Relaxed structures: P-3m1 SrMg2Sb2(10-11) on P63/mmc MoSe2(0001)

3 cells of SrMg2Sb2(10-11) on 13 of MoSe2(0001), with [11-2-3] along [5-4-10]; the film is strained by +3.4% and −4.4% in the plane and +0.4% along its normal. The learned potential PET-MAD placed the film on the substrate, for up to three pairs of terminations. DFT then relaxed up to 6 Å on each side of the interface, with the rest of the substrate held and the rest of the film rigid, and the same atoms of each slab alone.

The interface (42 Mg, 52 Mo, 42 Sb, 104 Se and 21 Sr atoms), relaxed in r2SCAN+rVV10:
261
Lattice="-1.655 8.5995 0 -13.2399 -5.733 0 0 0 64" pbc="T T F"
Se -11.58 -4.778 7.445
Se -13.235 -1.911 7.445
Se -9.925 -1.911 7.445
Se -6.615 -1.911 7.445
Se -11.58 0.955 7.445
Se -8.27 0.955 7.445
Se -4.96 0.955 7.445
Se -1.65 0.955 7.445
Se -9.925 3.822 7.445
Se -6.615 3.822 7.445
Se -3.305 3.822 7.445
Se -4.96 6.688 7.445
Se -1.65 6.688 7.445
Mo -13.237 -3.823 9.099
Mo -9.927 -3.823 9.099
Mo -11.582 -0.956 9.099
Mo -8.272 -0.956 9.099
Mo -4.962 -0.956 9.099
Mo -13.237 1.91 9.099
Mo -9.927 1.91 9.099
Mo -6.617 1.91 9.099
Mo -3.307 1.91 9.099
Mo -8.272 4.777 9.099
Mo -4.962 4.777 9.099
Mo -1.652 4.777 9.099
Mo -3.307 7.643 9.099
Se -11.582 -4.779 10.748
Se -13.237 -1.912 10.748
Se -9.928 -1.912 10.748
Se -6.617 -1.913 10.748
Se -11.583 0.954 10.748
Se -8.273 0.954 10.748
Se -4.963 0.954 10.748
Se -1.653 0.954 10.748
Se -9.928 3.82 10.748
Se -6.617 3.82 10.748
Se -3.308 3.821 10.748
Se -4.962 6.687 10.748
Se -1.653 6.687 10.748
Se -13.24 -3.822 14.033
Se -9.93 -3.822 14.033
Se -11.585 -0.956 14.033
Se -8.275 -0.956 14.033
Se -4.965 -0.955 14.033
Se -13.24 1.911 14.033
Se -9.93 1.911 14.033
Se -6.62 1.911 14.033
Se -3.31 1.911 14.033
Se -8.275 4.777 14.033
Se -4.965 4.777 14.033
Se -1.655 4.777 14.033
Se -3.31 7.644 14.033
Mo -11.585 -4.777 15.692
Mo -13.24 -1.911 15.692
Mo -9.93 -1.911 15.692
Mo -6.62 -1.911 15.692
Mo -11.585 0.955 15.692
Mo -8.275 0.955 15.692
Mo -4.965 0.956 15.692
Mo -1.655 0.955 15.692
Mo -9.93 3.822 15.692
Mo -6.62 3.822 15.692
Mo -3.31 3.822 15.692
Mo -4.965 6.688 15.692
Mo -1.655 6.688 15.692
Se -13.24 -3.822 17.352
Se -9.93 -3.822 17.352
Se -11.585 -0.956 17.352
Se -8.275 -0.956 17.352
Se -4.965 -0.955 17.352
Se -13.24 1.911 17.352
Se -9.93 1.911 17.352
Se -6.62 1.911 17.352
Se -3.31 1.911 17.352
Se -8.275 4.777 17.352
Se -4.965 4.777 17.352
Se -1.655 4.777 17.352
Se -3.31 7.644 17.352
Se -11.585 -4.777 20.596
Se -13.24 -1.911 20.596
Se -9.93 -1.911 20.596
Se -6.62 -1.911 20.596
Se -11.585 0.955 20.596
Se -8.275 0.955 20.596
Se -4.965 0.956 20.596
Se -1.655 0.955 20.596
Se -9.93 3.822 20.596
Se -6.62 3.822 20.596
Se -3.31 3.822 20.596
Se -4.965 6.688 20.596
Se -1.655 6.688 20.596
Mo -13.24 -3.822 22.255
Mo -9.93 -3.822 22.255
Mo -11.585 -0.956 22.255
Mo -8.275 -0.956 22.255
Mo -4.965 -0.955 22.255
Mo -13.24 1.911 22.255
Mo -9.93 1.911 22.255
Mo -6.62 1.911 22.255
Mo -3.31 1.911 22.255
Mo -8.275 4.777 22.255
Mo -4.965 4.777 22.255
Mo -1.655 4.777 22.255
Mo -3.31 7.644 22.255
Se -11.585 -4.777 23.915
Se -13.24 -1.911 23.915
Se -9.93 -1.911 23.915
Se -6.62 -1.911 23.915
Se -11.585 0.955 23.915
Se -8.275 0.955 23.915
Se -4.965 0.956 23.915
Se -1.655 0.955 23.915
Se -9.93 3.822 23.915
Se -6.62 3.822 23.915
Se -3.31 3.822 23.915
Se -4.965 6.688 23.915
Se -1.655 6.688 23.915
Se -11.577 -0.963 27.15
Se -8.268 -0.96 27.138
Se -4.948 -0.961 27.15
Se -13.217 1.906 27.136
Se -9.916 1.895 27.147
Se -6.603 1.894 27.133
Se -3.302 1.908 27.145
Se -8.266 4.769 27.111
Se -4.937 4.767 27.139
Se -1.635 4.753 27.143
Se -3.302 7.641 27.122
Se -13.217 -3.833 27.153
Se -9.924 -3.822 27.155
Mo -11.571 -4.799 28.814
Mo -13.222 -1.922 28.811
Mo -9.919 -1.899 28.807
Mo -6.616 -1.931 28.783
Mo -11.575 0.942 28.805
Mo -8.251 0.946 28.799
Mo -4.953 0.958 28.806
Mo -1.648 0.95 28.79
Mo -9.907 3.815 28.785
Mo -6.61 3.812 28.77
Mo -3.29 3.808 28.81
Mo -4.94 6.674 28.795
Mo -1.644 6.679 28.77
Se -4.951 -0.975 30.447
Se -13.241 1.878 30.448
Se -8.254 4.761 30.408
Se -3.286 7.64 30.421
Se -13.228 -3.85 30.473
Se -9.897 -3.814 30.456
Se -11.578 -0.958 30.476
Se -8.252 -0.963 30.468
Se -9.906 1.904 30.468
Se -6.609 1.919 30.459
Se -3.298 1.901 30.475
Se -4.958 4.755 30.462
Se -1.637 4.783 30.466
Mg -9.168 -3.422 33.221
Mg -4.74 -1.468 33.208
Mg -0.311 0.439 33.252
Sb -12.42 2.978 33.803
Sb -8.007 4.905 33.793
Sb -3.588 6.808 33.79
Sr -13.562 -0.073 34.011
Sr -9.147 1.841 34.008
Sr -4.733 3.76 33.995
Sb -10.325 -1.153 34.276
Sb -5.919 0.77 34.305
Sb -1.513 2.679 34.296
Mg -11.952 -3.316 35.169
Mg -7.543 -1.407 35.162
Mg -3.135 0.503 35.165
Mg -12.181 2.599 36.629
Mg -7.764 4.513 36.629
Mg -3.355 6.42 36.625
Sb -13.797 0.396 37.384
Sb -9.384 2.309 37.382
Sb -4.971 4.219 37.383
Sr -10.542 -0.739 37.67
Sr -6.13 1.174 37.675
Sr -1.719 3.084 37.675
Sb -11.718 -3.779 37.974
Sb -7.304 -1.868 37.974
Sb -2.891 0.043 37.974
Mg -10.578 4.543 38.773
Mg -6.164 6.454 38.773
Mg -1.751 8.365 38.773
Mg -13.575 0.004 40.236
Mg -9.162 1.915 40.236
Mg -4.748 3.826 40.236
Sb -10.779 -0.275 41.033
Sb -6.366 1.636 41.033
Sb -1.952 3.547 41.033
Sr -11.937 -3.324 41.321
Sr -7.524 -1.413 41.321
Sr -3.111 0.498 41.321
Sb -14.753 2.229 41.61
Sb -10.34 4.14 41.61
Sb -5.927 6.051 41.61
Mg -11.958 1.952 42.409
Mg -7.545 3.863 42.409
Mg -3.131 5.774 42.409
Mg -10.542 -0.676 43.871
Mg -6.129 1.235 43.871
Mg -1.716 3.146 43.871
Sb -12.159 -2.866 44.669
Sb -7.746 -0.955 44.669
Sb -3.333 0.956 44.669
Sr -10.559 4.595 44.957
Sr -6.146 6.506 44.957
Sr -1.733 8.417 44.957
Sb -11.72 1.549 45.246
Sb -7.307 3.461 45.246
Sb -2.894 5.372 45.246
Mg -13.338 -0.639 46.044
Mg -8.925 1.272 46.044
Mg -4.512 3.183 46.044
Mg -11.923 -3.267 47.507
Mg -7.509 -1.356 47.507
Mg -3.096 0.555 47.507
Sb -9.126 -3.546 48.304
Sb -4.713 -1.635 48.304
Sb -0.3 0.276 48.304
Sr -11.94 2.004 48.592
Sr -7.527 3.915 48.592
Sr -3.113 5.826 48.592
Sb -13.101 -1.041 48.881
Sb -8.688 0.87 48.881
Sb -4.274 2.781 48.881
Mg -10.306 -1.319 49.68
Mg -5.892 0.592 49.68
Mg -1.479 2.503 49.68
Mg -10.545 4.652 51.142
Mg -6.131 6.563 51.142
Mg -1.718 8.474 51.142
Sb -12.162 2.463 51.94
Sb -7.748 4.374 51.94
Sb -3.335 6.285 51.94
Sr -13.34 -0.575 52.233
Sr -8.927 1.336 52.233
Sr -4.514 3.247 52.233
Sb -10.082 -1.718 52.521
Sb -5.668 0.193 52.521
Sb -1.255 2.104 52.521
Mg -11.685 -3.932 53.323
Mg -7.271 -2.022 53.323
Mg -2.858 -0.111 53.323
Mg -11.934 1.995 54.747
Mg -7.521 3.906 54.747
Mg -3.107 5.817 54.747
Sb -13.557 -0.174 55.604
Sb -9.143 1.737 55.604
Sb -4.73 3.648 55.604
Sr -10.324 -1.248 55.807
Sr -5.911 0.663 55.807
Sr -1.498 2.574 55.807
Sb -11.451 -4.281 56.189
Sb -7.037 -2.37 56.189
Sb -2.624 -0.459 56.189
Mg -14.728 2.114 56.546
Mg -10.314 4.025 56.546
Mg -5.901 5.936 56.546

The strained slab of P-3m1 SrMg2Sb2(10-11) alone (42 Mg, 42 Sb and 21 Sr atoms), relaxed in r2SCAN+rVV10:
105
Lattice="-1.655 8.5995 0 -13.2399 -5.733 0 0 0 38.4" pbc="T T F"
Mg -9.135 -3.439 7.615
Mg -4.721 -1.528 7.614
Mg -0.308 0.384 7.615
Sb -12.412 2.955 7.963
Sb -7.999 4.866 7.962
Sb -3.587 6.776 7.963
Sr -13.534 -0.083 8.349
Sr -9.119 1.828 8.349
Sr -4.707 3.738 8.348
Sb -10.306 -1.155 8.549
Sb -5.892 0.755 8.549
Sb -1.479 2.667 8.55
Mg -11.928 -3.321 9.41
Mg -7.515 -1.41 9.41
Mg -3.101 0.501 9.411
Mg -12.181 2.604 10.83
Mg -7.768 4.516 10.83
Mg -3.354 6.426 10.83
Sb -13.787 0.39 11.634
Sb -9.374 2.301 11.634
Sb -4.961 4.212 11.634
Sr -10.525 -0.761 11.922
Sr -6.111 1.15 11.922
Sr -1.698 3.061 11.922
Sb -11.708 -3.794 12.215
Sb -7.294 -1.883 12.215
Sb -2.881 0.028 12.215
Mg -10.567 4.528 13.013
Mg -6.154 6.439 13.013
Mg -1.741 8.35 13.013
Mg -13.565 -0.011 14.476
Mg -9.152 1.9 14.476
Mg -4.738 3.811 14.476
Sb -10.769 -0.29 15.273
Sb -6.355 1.622 15.273
Sb -1.942 3.532 15.273
Sr -11.927 -3.339 15.561
Sr -7.514 -1.428 15.561
Sr -3.1 0.483 15.561
Sb -14.743 2.215 15.85
Sb -10.33 4.126 15.85
Sb -5.917 6.037 15.85
Mg -11.948 1.937 16.649
Mg -7.535 3.848 16.649
Mg -3.121 5.759 16.649
Mg -10.532 -0.691 18.111
Mg -6.119 1.22 18.111
Mg -1.705 3.131 18.111
Sb -12.149 -2.881 18.909
Sb -7.736 -0.969 18.909
Sb -3.322 0.941 18.909
Sr -10.549 4.58 19.197
Sr -6.136 6.491 19.197
Sr -1.723 8.402 19.197
Sb -11.71 1.535 19.486
Sb -7.297 3.446 19.486
Sb -2.884 5.357 19.486
Mg -13.328 -0.654 20.284
Mg -8.915 1.257 20.284
Mg -4.502 3.168 20.284
Mg -11.912 -3.282 21.747
Mg -7.499 -1.371 21.747
Mg -3.086 0.54 21.747
Sb -9.116 -3.561 22.545
Sb -4.703 -1.649 22.545
Sb -0.29 0.262 22.545
Sr -11.93 1.989 22.832
Sr -7.516 3.901 22.832
Sr -3.103 5.812 22.832
Sb -13.091 -1.056 23.121
Sb -8.677 0.855 23.121
Sb -4.264 2.766 23.121
Mg -10.295 -1.334 23.92
Mg -5.882 0.577 23.92
Mg -1.469 2.488 23.92
Mg -10.535 4.637 25.383
Mg -6.121 6.548 25.383
Mg -1.708 8.459 25.383
Sb -12.152 2.448 26.18
Sb -7.738 4.359 26.18
Sb -3.325 6.27 26.18
Sr -13.33 -0.59 26.473
Sr -8.917 1.321 26.473
Sr -4.504 3.232 26.473
Sb -10.071 -1.733 26.761
Sb -5.658 0.178 26.761
Sb -1.245 2.089 26.761
Mg -11.675 -3.947 27.563
Mg -7.261 -2.036 27.563
Mg -2.848 -0.125 27.563
Mg -11.924 1.98 28.987
Mg -7.51 3.891 28.987
Mg -3.097 5.802 28.987
Sb -13.547 -0.189 29.844
Sb -9.133 1.722 29.844
Sb -4.72 3.633 29.844
Sr -10.314 -1.263 30.047
Sr -5.901 0.648 30.047
Sr -1.487 2.559 30.047
Sb -11.441 -4.296 30.429
Sb -7.027 -2.385 30.429
Sb -2.614 -0.474 30.429
Mg -14.718 2.1 30.787
Mg -10.304 4.011 30.787
Mg -5.891 5.922 30.787
